Relaxed crystal structures

Zr3Te (I-4), relaxed in r2SCAN+rVV10:
{"group": "I-4", "cell": {"a": 11.356, "c": 5.645}, "sites": [["Zr", "8g", 0.0196, 0.1413, 0.228], ["Zr", "8g", 0.0822, 0.6032, 0.0378], ["Zr", "8g", 0.1859, 0.7172, 0.4869], ["Te", "8g", 0.0327, 0.2114, 0.7266]]}

NbHTe2 (R3m), relaxed in r2SCAN+rVV10:
{"group": "R3m", "cell": {"a": 3.592, "c": 22.12}, "sites": [["Nb", "3a", 0, 0, 0], ["H", "3a", 0, 0, 0.333], ["Te", "3a", 0, 0, 0.5791], ["Te", "3a", 0, 0, 0.754]]}

Hf3Te (I-4), relaxed in r2SCAN+rVV10:
{"group": "I-4", "cell": {"a": 11.174, "c": 5.575}, "sites": [["Hf", "8g", 0.0174, 0.1431, 0.2288], ["Hf", "8g", 0.083, 0.6027, 0.0437], ["Hf", "8g", 0.1881, 0.7171, 0.4856], ["Te", "8g", 0.0304, 0.2119, 0.7274]]}

CsTi2OTe2 (P4/mmm), relaxed in r2SCAN+rVV10:
{"group": "P4/mmm", "cell": {"a": 4.149, "c": 8.765}, "sites": [["Cs", "1a", 0, 0, 0], ["Ti", "2e", 0, 0.5, 0.5], ["O", "1b", 0, 0, 0.5], ["Te", "2h", 0.5, 0.5, 0.2755]]}

CsHoTe2 (R-3m), no spin, relaxed in r2SCAN+rVV10:
{"group": "R-3m", "cell": {"a": 4.473, "c": 26.554}, "sites": [["Ho", "3a", 0, 0, 0], ["Cs", "3b", 0, 0, 0.5], ["Te", "6c", 0, 0, 0.2699]]}

NbHTe2 (P63/mmc), relaxed in r2SCAN+rVV10:
{"group": "P6_3/mmc", "cell": {"a": 3.592, "c": 15.011}, "sites": [["Nb", "2b", 0, 0, 0.25], ["H", "2d", "1/3", "2/3", 0.75], ["Te", "4f", "1/3", "2/3", 0.1211]]}
